Relaxed structures: P63mc GaN(11-20) on Pnna BiTaO4(010)

1 cell of GaN(11-20) on 1 of BiTaO4(010), with [0001] along [001]; the film is strained by +2.2% and −4.2% in the plane and +0.5% along its normal. The learned potential PET-MAD placed the film on the substrate, for up to three pairs of terminations. DFT then relaxed up to 6 Å on each side of the interface, with the rest of the substrate held and the rest of the film rigid, and the same atoms of each slab alone.

The interface (8 Bi, 24 Ga, 24 N, 32 O and 8 Ta atoms), relaxed in r2SCAN+rVV10:
96
Lattice="4.963 0 0 0 5.6338 0 0 0 56" pbc="T T F"
Bi 3.577 4.12 7.309
O 4.352 2.3 7.893
O 0.301 4.998 8.034
O 2.445 0.697 9.141
O 2.577 3.676 9.117
Ta 3.711 1.939 9.693
Ta 1.134 4.866 9.777
O 0.056 3.455 10.408
O 4.94 0.692 10.456
O 2.872 2.343 11.46
O 2.021 5.131 11.561
Bi 1.36 1.409 12.657
Bi 3.603 4.225 12.657
O 2.92 0.492 13.801
O 2.043 3.309 13.801
O 0.035 2.023 14.951
O 4.928 4.84 14.951
Ta 3.722 0.765 15.596
Ta 1.241 3.582 15.596
O 2.446 2.023 16.241
O 2.517 4.84 16.241
O 4.525 0.492 17.392
O 0.438 3.309 17.392
Bi 1.121 1.409 18.535
Bi 3.842 4.225 18.535
O 4.525 2.325 19.679
O 0.438 5.142 19.679
O 2.446 0.793 20.829
O 2.517 3.61 20.829
Ta 3.722 2.052 21.474
Ta 1.241 4.869 21.474
O 0.035 0.793 22.119
O 4.928 3.61 22.119
O 2.92 2.325 23.27
O 2.043 5.142 23.27
Bi 1.36 1.409 24.413
Bi 3.603 4.225 24.413
O 3.05 0.556 25.478
O 1.93 3.396 25.509
O 4.673 4.514 26.82
O 0.347 1.69 26.922
Ta 3.772 0.638 27.306
Ta 1.245 3.474 27.434
O 2.777 2.195 27.705
O 2.162 5.109 27.878
O 4.226 0.386 29.277
O 0.846 3.197 29.303
Bi 1.373 0.876 29.531
N 3.393 3.409 31.101
Ga 1.549 3.517 31.139
Ga 4.021 5.151 31.157
N 0.935 5.292 31.305
Ga 3.969 2.49 32.646
N 3.432 0.619 32.669
N 0.932 2.48 32.672
Ga 1.524 0.643 32.814
Ga 1.508 3.434 34.292
N 3.43 3.428 34.296
Ga 3.985 5.294 34.296
N 0.942 5.294 34.353
Ga 1.507 0.62 35.924
N 3.428 0.621 35.892
N 0.946 2.48 35.891
Ga 3.985 2.487 35.89
Ga 1.502 3.429 37.495
N 3.426 3.435 37.494
N 0.945 5.295 37.495
Ga 3.984 5.301 37.493
Ga 1.502 0.612 39.094
N 3.426 0.618 39.093
N 0.945 2.478 39.094
Ga 3.984 2.484 39.093
Ga 1.502 3.429 40.694
N 3.426 3.435 40.693
N 0.945 5.295 40.694
Ga 3.984 5.301 40.693
Ga 1.502 0.612 42.294
N 3.426 0.618 42.293
N 0.945 2.478 42.294
Ga 3.984 2.484 42.293
Ga 1.502 3.429 43.894
N 3.426 3.435 43.892
N 0.945 5.295 43.894
Ga 3.984 5.301 43.892
Ga 1.508 0.619 45.468
N 3.433 0.608 45.495
N 0.952 2.486 45.496
Ga 3.99 2.476 45.466
Ga 1.504 3.445 47.129
N 3.423 3.431 47.086
N 0.941 5.295 47.085
Ga 3.986 5.282 47.129
Ga 1.613 0.8 48.463
Ga 4.095 2.292 48.462
N 3.414 0.584 48.7
N 0.932 2.508 48.7

The strained slab of P63mc GaN(11-20) alone (24 Ga and 24 N atoms), relaxed in r2SCAN+rVV10:
48
Lattice="4.963 0 0 0 5.6338 0 0 0 30.72" pbc="T T F"
N 3.421 3.423 6.56
N 0.94 5.334 6.56
Ga 1.616 3.619 6.778
Ga 4.097 5.138 6.778
Ga 1.506 0.64 8.126
Ga 3.988 2.483 8.126
N 3.424 0.634 8.17
N 0.943 2.49 8.171
Ga 1.511 3.449 9.786
N 3.435 3.441 9.765
N 0.953 5.317 9.765
Ga 3.992 5.309 9.785
Ga 1.507 0.626 11.36
N 3.43 0.635 11.366
N 0.948 2.49 11.367
Ga 3.988 2.499 11.36
Ga 1.507 3.444 12.959
N 3.431 3.45 12.958
N 0.95 5.309 12.959
Ga 3.989 5.315 12.958
Ga 1.507 0.627 14.559
N 3.431 0.633 14.557
N 0.95 2.492 14.559
Ga 3.989 2.499 14.557
Ga 1.507 3.444 16.158
N 3.431 3.45 16.157
N 0.95 5.309 16.158
Ga 3.989 5.315 16.157
Ga 1.507 0.627 17.758
N 3.431 0.633 17.757
N 0.95 2.492 17.758
Ga 3.989 2.499 17.757
Ga 1.507 3.444 19.358
N 3.431 3.45 19.357
N 0.95 5.309 19.358
Ga 3.989 5.315 19.356
Ga 1.512 0.634 20.932
Ga 3.994 2.49 20.93
N 3.438 0.623 20.96
N 0.957 2.501 20.96
N 3.427 3.446 22.55
N 0.945 5.31 22.55
Ga 1.508 3.46 22.593
Ga 3.99 5.297 22.593
Ga 1.617 0.814 23.927
Ga 4.099 2.307 23.927
N 3.419 0.598 24.164
N 0.936 2.523 24.165
